Relaxed structures from a DFT study of SiH2Cl2 adsorbed on bare Co(0001)

They can include metastable forms and reference structures, such as a clean host or a free molecule. Learned potentials proposed many of the starting structures, and made any amorphous part.

A slab (Cl2Co64H2Si, net moment 114.9 μB), relaxed in r2SCAN+rVV10 with the first 32 atoms held:
69
Lattice="9.8533 0 0 -4.9267 8.5332 0 0 0 27" pbc="T T F"
Co 0 1.422 5
Co 2.463 1.422 5
Co 4.927 1.422 5
Co 7.39 1.422 5
Co -1.232 3.555 5
Co 1.232 3.555 5
Co 3.695 3.555 5
Co 6.158 3.555 5
Co -2.463 5.689 5
Co 0 5.689 5
Co 2.463 5.689 5
Co 4.927 5.689 5
Co -3.695 7.822 5
Co -1.232 7.822 5
Co 1.232 7.822 5
Co 3.695 7.822 5
Co 1.232 0.711 7.001
Co 3.695 0.711 7.001
Co 6.158 0.711 7.001
Co 8.622 0.711 7.001
Co 0 2.844 7.001
Co 2.463 2.844 7.001
Co 4.927 2.844 7.001
Co 7.39 2.844 7.001
Co -1.232 4.978 7.001
Co 1.232 4.978 7.001
Co 3.695 4.978 7.001
Co 6.158 4.978 7.001
Co -2.463 7.111 7.001
Co 0 7.111 7.001
Co 2.463 7.111 7.001
Co 4.927 7.111 7.001
Co 1.193 3.577 9.049
Co -1.266 7.844 9.049
Co 3.658 7.844 9.046
Co -0.028 1.431 9.082
Co 2.416 1.431 9.083
Co 4.888 1.447 9.058
Co 7.352 1.446 9.06
Co -1.268 3.579 9.052
Co 3.655 3.58 9.052
Co 6.121 3.584 9.073
Co -2.504 5.711 9.062
Co -0.039 5.715 9.062
Co 2.428 5.714 9.061
Co 4.896 5.711 9.061
Co -3.731 7.841 9.112
Co 1.195 7.845 9.065
Co 3.681 0.734 10.997
Co 6.125 0.744 10.98
Co 8.569 0.735 10.996
Co -0.034 2.866 10.969
Co 2.435 2.868 10.969
Co 4.895 2.871 10.978
Co 7.358 2.871 10.978
Co -1.254 4.983 10.983
Co 1.202 4.998 10.965
Co 3.658 4.986 10.985
Co 6.129 5.019 11.011
Co -0.008 7.121 11.006
Co 2.411 7.124 11.001
Co 1.2 0.753 11.084
Co -2.445 7.111 11.058
Co 4.844 7.113 11.056
H -1.273 7.768 12.034
H 3.687 7.768 12.034
Si -3.733 7.103 12.849
Cl 1.204 0.481 13.785
Cl 6.117 5.817 14.453

A slab (Cl2Co64H2Si, net moment 115 μB), relaxed in r2SCAN+rVV10 with the first 32 atoms held:
69
Lattice="9.8533 0 0 -4.9267 8.5332 0 0 0 27" pbc="T T F"
Co 0 1.422 5
Co 2.463 1.422 5
Co 4.927 1.422 5
Co 7.39 1.422 5
Co -1.232 3.555 5
Co 1.232 3.555 5
Co 3.695 3.555 5
Co 6.158 3.555 5
Co -2.463 5.689 5
Co 0 5.689 5
Co 2.463 5.689 5
Co 4.927 5.689 5
Co -3.695 7.822 5
Co -1.232 7.822 5
Co 1.232 7.822 5
Co 3.695 7.822 5
Co 1.232 0.711 7.001
Co 3.695 0.711 7.001
Co 6.158 0.711 7.001
Co 8.622 0.711 7.001
Co 0 2.844 7.001
Co 2.463 2.844 7.001
Co 4.927 2.844 7.001
Co 7.39 2.844 7.001
Co -1.232 4.978 7.001
Co 1.232 4.978 7.001
Co 3.695 4.978 7.001
Co 6.158 4.978 7.001
Co -2.463 7.111 7.001
Co 0 7.111 7.001
Co 2.463 7.111 7.001
Co 4.927 7.111 7.001
Co 4.895 1.439 9.048
Co 7.36 1.441 9.044
Co 6.127 3.582 9.043
Co 4.895 5.711 9.047
Co -1.265 7.835 9.043
Co 1.202 7.837 9.039
Co -0.033 1.448 9.063
Co 2.429 1.448 9.054
Co -1.25 3.584 9.07
Co 1.195 3.577 9.113
Co 3.65 3.576 9.052
Co -2.486 5.711 9.072
Co -0.024 5.699 9.146
Co 2.418 5.702 9.063
Co -3.726 7.841 9.062
Co 3.66 7.835 9.056
Co 1.194 0.71 10.963
Co 6.14 0.736 10.968
Co 8.58 0.714 10.966
Co 3.67 0.756 10.973
Co -0.047 2.821 11.041
Co 2.489 2.83 11.02
Co 7.346 2.844 10.963
Co 4.906 2.862 10.952
Co 3.684 5.003 10.957
Co 6.111 4.992 10.972
Co -2.495 7.146 11.006
Co 2.417 7.121 10.982
Co 4.888 7.126 10.976
Co -1.349 4.941 11.086
Co -0.028 7.209 11.06
Co 1.244 5.017 11.168
H -1.151 7.91 12.051
H -1.546 4.864 12.692
Si -0.188 5.857 12.748
Cl 1.328 3.299 12.928
Cl -0.106 6.101 14.766

A slab (Cl2Co64H2Si, net moment 115.1 μB), relaxed in r2SCAN+rVV10 with the first 32 atoms held:
69
Lattice="9.8533 0 0 -4.9267 8.5332 0 0 0 27" pbc="T T F"
Co 0 1.422 5
Co 2.463 1.422 5
Co 4.927 1.422 5
Co 7.39 1.422 5
Co -1.232 3.555 5
Co 1.232 3.555 5
Co 3.695 3.555 5
Co 6.158 3.555 5
Co -2.463 5.689 5
Co 0 5.689 5
Co 2.463 5.689 5
Co 4.927 5.689 5
Co -3.695 7.822 5
Co -1.232 7.822 5
Co 1.232 7.822 5
Co 3.695 7.822 5
Co 1.232 0.711 7.001
Co 3.695 0.711 7.001
Co 6.158 0.711 7.001
Co 8.622 0.711 7.001
Co 0 2.844 7.001
Co 2.463 2.844 7.001
Co 4.927 2.844 7.001
Co 7.39 2.844 7.001
Co -1.232 4.978 7.001
Co 1.232 4.978 7.001
Co 3.695 4.978 7.001
Co 6.158 4.978 7.001
Co -2.463 7.111 7.001
Co 0 7.111 7.001
Co 2.463 7.111 7.001
Co 4.927 7.111 7.001
Co 4.886 1.445 9.049
Co -0.03 1.44 9.075
Co 2.42 1.434 9.083
Co 7.349 1.443 9.059
Co -1.276 3.577 9.051
Co 1.191 3.582 9.055
Co 3.654 3.577 9.057
Co 6.116 3.579 9.064
Co -2.506 5.713 9.057
Co -0.047 5.72 9.062
Co 2.419 5.713 9.052
Co 4.885 5.713 9.055
Co -1.286 7.847 9.097
Co 3.653 7.838 9.061
Co -3.736 7.856 9.086
Co 1.181 7.851 9.07
Co 6.138 0.733 11.011
Co 8.579 0.72 10.967
Co -0.04 2.877 10.97
Co 2.429 2.881 10.981
Co 4.897 2.876 11.001
Co 7.363 2.871 10.977
Co -1.267 4.995 10.978
Co 1.196 5.005 10.978
Co 3.649 4.989 10.97
Co 6.117 4.979 10.999
Co -0.04 7.114 11.018
Co 2.416 7.131 10.972
Co 4.867 7.111 11.002
Co 1.187 0.756 11.059
Co 3.694 0.753 11.071
Co -2.515 7.103 11.075
H 4.858 1.45 12.046
H -3.662 6.385 12.019
Si -2.101 8.338 12.861
Cl 1.142 0.704 13.785
Cl -0.988 7.725 14.477

A slab (Cl2Co64H2Si, net moment 115.6 μB), relaxed in r2SCAN+rVV10 with the first 32 atoms held:
69
Lattice="9.8533 0 0 -4.9267 8.5332 0 0 0 27" pbc="T T F"
Co 0 1.422 5
Co 2.463 1.422 5
Co 4.927 1.422 5
Co 7.39 1.422 5
Co -1.232 3.555 5
Co 1.232 3.555 5
Co 3.695 3.555 5
Co 6.158 3.555 5
Co -2.463 5.689 5
Co 0 5.689 5
Co 2.463 5.689 5
Co 4.927 5.689 5
Co -3.695 7.822 5
Co -1.232 7.822 5
Co 1.232 7.822 5
Co 3.695 7.822 5
Co 1.232 0.711 7.001
Co 3.695 0.711 7.001
Co 6.158 0.711 7.001
Co 8.622 0.711 7.001
Co 0 2.844 7.001
Co 2.463 2.844 7.001
Co 4.927 2.844 7.001
Co 7.39 2.844 7.001
Co -1.232 4.978 7.001
Co 1.232 4.978 7.001
Co 3.695 4.978 7.001
Co 6.158 4.978 7.001
Co -2.463 7.111 7.001
Co 0 7.111 7.001
Co 2.463 7.111 7.001
Co 4.927 7.111 7.001
Co 6.128 3.573 9.048
Co -0.035 5.708 9.049
Co 2.426 5.71 9.047
Co 1.198 7.842 9.049
Co -0.027 1.437 9.061
Co 2.433 1.43 9.086
Co 4.883 1.436 9.08
Co 7.359 1.438 9.06
Co -1.261 3.574 9.059
Co 1.196 3.569 9.059
Co 3.657 3.575 9.052
Co -2.497 5.72 9.08
Co 4.89 5.712 9.052
Co -3.717 7.844 9.086
Co 3.665 7.845 9.059
Co -1.282 7.851 9.105
Co 6.148 0.721 10.974
Co 8.595 0.726 11.008
Co -0.027 2.86 11.008
Co 2.436 2.876 10.983
Co 4.899 2.881 10.971
Co 7.358 2.863 10.975
Co -1.246 4.98 10.973
Co 1.21 4.982 10.966
Co 3.659 4.998 10.97
Co 6.113 4.983 10.971
Co 0.002 7.109 10.959
Co 2.449 7.127 10.966
Co 4.886 7.119 10.983
Co 1.201 0.729 11.088
Co 3.697 0.748 11.095
Co -2.495 7.09 11.096
H -0.013 1.43 12.038
Si 2.302 0.098 12.971
Cl 4.289 0.869 13.519
Cl -2.316 6.528 13.528
H 1.579 0.527 14.188

A slab (Cl2Co64H2Si, net moment 115 μB), relaxed in r2SCAN+rVV10 with the first 32 atoms held:
69
Lattice="9.8533 0 0 -4.9267 8.5332 0 0 0 27" pbc="T T F"
Co 0 1.422 5
Co 2.463 1.422 5
Co 4.927 1.422 5
Co 7.39 1.422 5
Co -1.232 3.555 5
Co 1.232 3.555 5
Co 3.695 3.555 5
Co 6.158 3.555 5
Co -2.463 5.689 5
Co 0 5.689 5
Co 2.463 5.689 5
Co 4.927 5.689 5
Co -3.695 7.822 5
Co -1.232 7.822 5
Co 1.232 7.822 5
Co 3.695 7.822 5
Co 1.232 0.711 7.001
Co 3.695 0.711 7.001
Co 6.158 0.711 7.001
Co 8.622 0.711 7.001
Co 0 2.844 7.001
Co 2.463 2.844 7.001
Co 4.927 2.844 7.001
Co 7.39 2.844 7.001
Co -1.232 4.978 7.001
Co 1.232 4.978 7.001
Co 3.695 4.978 7.001
Co 6.158 4.978 7.001
Co -2.463 7.111 7.001
Co 0 7.111 7.001
Co 2.463 7.111 7.001
Co 4.927 7.111 7.001
Co 3.658 3.575 9.049
Co 6.119 3.574 9.049
Co -2.5 5.709 9.045
Co 2.433 5.708 9.041
Co -1.259 7.846 9.045
Co -0.034 1.441 9.11
Co 2.413 1.429 9.073
Co 4.881 1.441 9.057
Co 7.359 1.436 9.058
Co -1.261 3.573 9.059
Co 1.194 3.57 9.051
Co -0.033 5.711 9.053
Co 4.897 5.721 9.069
Co 1.198 7.841 9.054
Co 3.68 7.846 9.082
Co -3.723 7.851 9.129
Co 3.644 0.73 10.986
Co 6.109 0.72 10.966
Co 8.535 0.729 11.038
Co 4.887 2.846 10.977
Co -0.031 2.922 11.017
Co 2.443 2.864 10.966
Co 7.337 2.874 10.957
Co -1.247 4.984 10.984
Co 1.217 4.993 10.958
Co 3.655 4.987 10.964
Co 6.132 4.984 10.965
Co -2.434 7.085 11.046
Co -0.004 7.125 10.997
Co 2.424 7.127 10.96
Co 4.881 7.095 11.066
Co 1.215 0.734 11.172
H -1.307 6.422 12.014
Cl -0.187 1.637 12.903
Si -3.22 7.841 12.902
Cl 4.932 6.818 13.709
H -2.564 8.271 14.162

A slab (Cl2Co64H2Si, net moment 115 μB), relaxed in r2SCAN+rVV10 with the first 32 atoms held:
69
Lattice="9.8533 0 0 -4.9267 8.5332 0 0 0 27" pbc="T T F"
Co 0 1.422 5
Co 2.463 1.422 5
Co 4.927 1.422 5
Co 7.39 1.422 5
Co -1.232 3.555 5
Co 1.232 3.555 5
Co 3.695 3.555 5
Co 6.158 3.555 5
Co -2.463 5.689 5
Co 0 5.689 5
Co 2.463 5.689 5
Co 4.927 5.689 5
Co -3.695 7.822 5
Co -1.232 7.822 5
Co 1.232 7.822 5
Co 3.695 7.822 5
Co 1.232 0.711 7.001
Co 3.695 0.711 7.001
Co 6.158 0.711 7.001
Co 8.622 0.711 7.001
Co 0 2.844 7.001
Co 2.463 2.844 7.001
Co 4.927 2.844 7.001
Co 7.39 2.844 7.001
Co -1.232 4.978 7.001
Co 1.232 4.978 7.001
Co 3.695 4.978 7.001
Co 6.158 4.978 7.001
Co -2.463 7.111 7.001
Co 0 7.111 7.001
Co 2.463 7.111 7.001
Co 4.927 7.111 7.001
Co 7.356 1.445 9.048
Co 4.884 1.451 9.042
Co 6.12 3.579 9.049
Co -0.045 5.716 9.044
Co 2.429 5.71 9.045
Co -0.039 1.446 9.109
Co 2.409 1.459 9.083
Co -1.252 3.573 9.068
Co 1.185 3.58 9.129
Co 3.644 3.576 9.069
Co -2.497 5.705 9.056
Co 4.892 5.711 9.051
Co -1.271 7.848 9.054
Co 1.19 7.845 9.051
Co 3.657 7.849 9.059
Co -3.731 7.852 9.058
Co 1.224 0.68 11.039
Co 3.667 0.722 10.959
Co 6.117 0.741 10.956
Co 8.535 0.699 11.017
Co 4.909 2.859 10.963
Co 7.351 2.868 10.96
Co -1.255 4.978 10.98
Co 3.671 5.004 10.966
Co 6.144 4.997 10.978
Co 1.21 5.069 11.048
Co -2.481 7.116 10.965
Co 2.435 7.146 10.985
Co 4.895 7.102 10.959
Co -0.044 7.151 10.995
Co 2.47 2.864 11.067
Co -0.041 2.878 11.167
H 1.21 6.391 12.011
Cl -0.136 1.199 12.9
Si 0.982 3.997 12.901
Cl 2.712 3.012 13.698
H 0.294 4.355 14.166

A slab (Cl2Co64H2Si, net moment 115.2 μB), relaxed in r2SCAN+rVV10 with the first 32 atoms held:
69
Lattice="9.8533 0 0 -4.9267 8.5332 0 0 0 27" pbc="T T F"
Co 0 1.422 5
Co 2.463 1.422 5
Co 4.927 1.422 5
Co 7.39 1.422 5
Co -1.232 3.555 5
Co 1.232 3.555 5
Co 3.695 3.555 5
Co 6.158 3.555 5
Co -2.463 5.689 5
Co 0 5.689 5
Co 2.463 5.689 5
Co 4.927 5.689 5
Co -3.695 7.822 5
Co -1.232 7.822 5
Co 1.232 7.822 5
Co 3.695 7.822 5
Co 1.232 0.711 7.001
Co 3.695 0.711 7.001
Co 6.158 0.711 7.001
Co 8.622 0.711 7.001
Co 0 2.844 7.001
Co 2.463 2.844 7.001
Co 4.927 2.844 7.001
Co 7.39 2.844 7.001
Co -1.232 4.978 7.001
Co 1.232 4.978 7.001
Co 3.695 4.978 7.001
Co 6.158 4.978 7.001
Co -2.463 7.111 7.001
Co 0 7.111 7.001
Co 2.463 7.111 7.001
Co 4.927 7.111 7.001
Co 4.885 1.445 9.045
Co -0.038 5.704 9.044
Co 2.423 5.706 9.041
Co -3.736 7.843 9.044
Co -0.046 1.449 9.091
Co 7.351 1.448 9.085
Co 2.418 1.46 9.06
Co -1.274 3.574 9.093
Co 1.172 3.571 9.123
Co 3.634 3.579 9.078
Co 6.123 3.571 9.05
Co -2.499 5.706 9.054
Co 4.883 5.705 9.051
Co -1.275 7.842 9.051
Co 1.193 7.841 9.05
Co 3.656 7.849 9.051
Co 1.222 0.702 10.958
Co 3.668 0.716 10.963
Co 6.088 0.71 10.963
Co 8.589 0.689 11.026
Co 4.888 2.872 10.953
Co 7.329 2.877 11.044
Co -1.242 5.024 10.975
Co 3.686 5.015 10.992
Co 6.135 4.988 10.965
Co -2.494 7.118 10.976
Co -0.038 7.134 10.975
Co 2.436 7.146 10.98
Co 4.907 7.133 10.963
Co 2.438 2.829 11.075
Co 1.22 5.05 11.062
Co -0.067 2.846 11.161
H 2.345 5.743 12.046
Cl 8.397 1.982 12.904
Si 0.94 3.922 12.9
Cl 2.652 2.951 13.738
H 0.225 4.28 14.152

A slab (Cl2Co64H2Si, net moment 102.9 μB), relaxed in rev-vdW-DF2 with the first 32 atoms held:
69
Lattice="9.8918 0 0 -4.9459 8.5665 0 0 0 27.1053" pbc="T T F"
Co 0 1.428 5.019
Co 2.473 1.428 5.019
Co 4.946 1.428 5.019
Co 7.419 1.428 5.019
Co -1.237 3.569 5.019
Co 1.237 3.569 5.019
Co 3.709 3.569 5.019
Co 6.182 3.569 5.019
Co -2.473 5.711 5.019
Co 0 5.711 5.019
Co 2.473 5.711 5.019
Co 4.946 5.711 5.019
Co -3.709 7.853 5.019
Co -1.237 7.853 5.019
Co 1.237 7.853 5.019
Co 3.709 7.853 5.019
Co 1.237 0.714 7.028
Co 3.709 0.714 7.028
Co 6.182 0.714 7.028
Co 8.656 0.714 7.028
Co 0 2.855 7.028
Co 2.473 2.855 7.028
Co 4.946 2.855 7.028
Co 7.419 2.855 7.028
Co -1.237 4.997 7.028
Co 1.237 4.997 7.028
Co 3.709 4.997 7.028
Co 6.182 4.997 7.028
Co -2.473 7.139 7.028
Co 0 7.139 7.028
Co 2.473 7.139 7.028
Co 4.946 7.139 7.028
Co 0.01 1.416 9.082
Co 2.47 1.417 9.08
Co 4.949 1.431 9.066
Co 7.422 1.431 9.066
Co -1.23 3.568 9.064
Co 1.241 3.564 9.06
Co 3.712 3.569 9.063
Co 6.187 3.571 9.074
Co -2.474 5.71 9.059
Co 0.005 5.708 9.061
Co 2.478 5.71 9.061
Co 4.956 5.71 9.06
Co -3.705 7.852 9.103
Co -1.23 7.852 9.053
Co 1.241 7.851 9.066
Co 3.712 7.853 9.052
Co 3.737 0.72 11.017
Co 6.183 0.728 11.007
Co 8.63 0.72 11.016
Co -0.004 2.863 10.998
Co 2.481 2.862 10.995
Co 4.947 2.863 11.006
Co 7.421 2.863 11.007
Co -1.228 4.988 11.005
Co 1.24 4.997 10.993
Co 3.708 4.988 11.005
Co 6.186 5.01 11.019
Co 0.026 7.132 11.017
Co 2.45 7.132 11.018
Co 1.238 0.748 11.088
Co -2.418 7.113 11.069
Co 4.895 7.117 11.069
H -1.254 7.764 12.04
H 3.726 7.766 12.041
Si -3.709 7.169 12.849
Cl 1.247 0.623 13.65
Cl 6.172 6.021 14.568

A slab (Cl2Co64H2Si, net moment 105.2 μB), relaxed in vdW-DF2 with the first 32 atoms held:
69
Lattice="10.2031 0 0 -5.1016 8.8362 0 0 0 27.9585" pbc="T T F"
Co 0 1.472 5.178
Co 2.55 1.472 5.178
Co 5.102 1.472 5.178
Co 7.652 1.472 5.178
Co -1.276 3.681 5.178
Co 1.276 3.681 5.178
Co 3.826 3.681 5.178
Co 6.377 3.681 5.178
Co -2.55 5.891 5.178
Co 0 5.891 5.178
Co 2.55 5.891 5.178
Co 5.102 5.891 5.178
Co -3.826 8.1 5.178
Co -1.276 8.1 5.178
Co 1.276 8.1 5.178
Co 3.826 8.1 5.178
Co 1.276 0.736 7.249
Co 3.826 0.736 7.249
Co 6.377 0.736 7.249
Co 8.928 0.736 7.249
Co 0 2.945 7.249
Co 2.55 2.945 7.249
Co 5.102 2.945 7.249
Co 7.652 2.945 7.249
Co -1.276 5.155 7.249
Co 1.276 5.155 7.249
Co 3.826 5.155 7.249
Co 6.377 5.155 7.249
Co -2.55 7.363 7.249
Co 0 7.363 7.249
Co 2.55 7.363 7.249
Co 5.102 7.363 7.249
Co -1.266 3.678 9.348
Co 1.283 3.673 9.35
Co 3.832 3.679 9.348
Co -1.272 8.089 9.347
Co 3.838 8.09 9.347
Co 0.003 1.462 9.358
Co 2.56 1.462 9.356
Co 5.107 1.468 9.356
Co 7.658 1.468 9.356
Co 6.385 3.679 9.358
Co -2.545 5.896 9.363
Co 0.01 5.887 9.354
Co 2.558 5.889 9.354
Co 5.112 5.896 9.364
Co -3.819 8.076 9.393
Co 1.284 8.093 9.359
Co 6.381 0.749 11.346
Co 0.005 2.939 11.345
Co 2.557 2.938 11.343
Co 5.101 2.939 11.343
Co 7.662 2.94 11.344
Co -1.257 5.133 11.343
Co 3.823 5.135 11.343
Co 1.283 5.151 11.34
Co 3.842 0.74 11.373
Co 8.92 0.741 11.373
Co 1.279 0.757 11.352
Co 6.385 5.147 11.353
Co 0.026 7.349 11.371
Co 2.535 7.35 11.372
Co -2.517 7.35 11.486
Co 5.08 7.356 11.486
H -1.255 8.044 12.381
H 3.812 8.052 12.382
Si -3.821 7.176 13.345
Cl 6.38 5.471 14.618
Cl -3.809 8.776 14.738
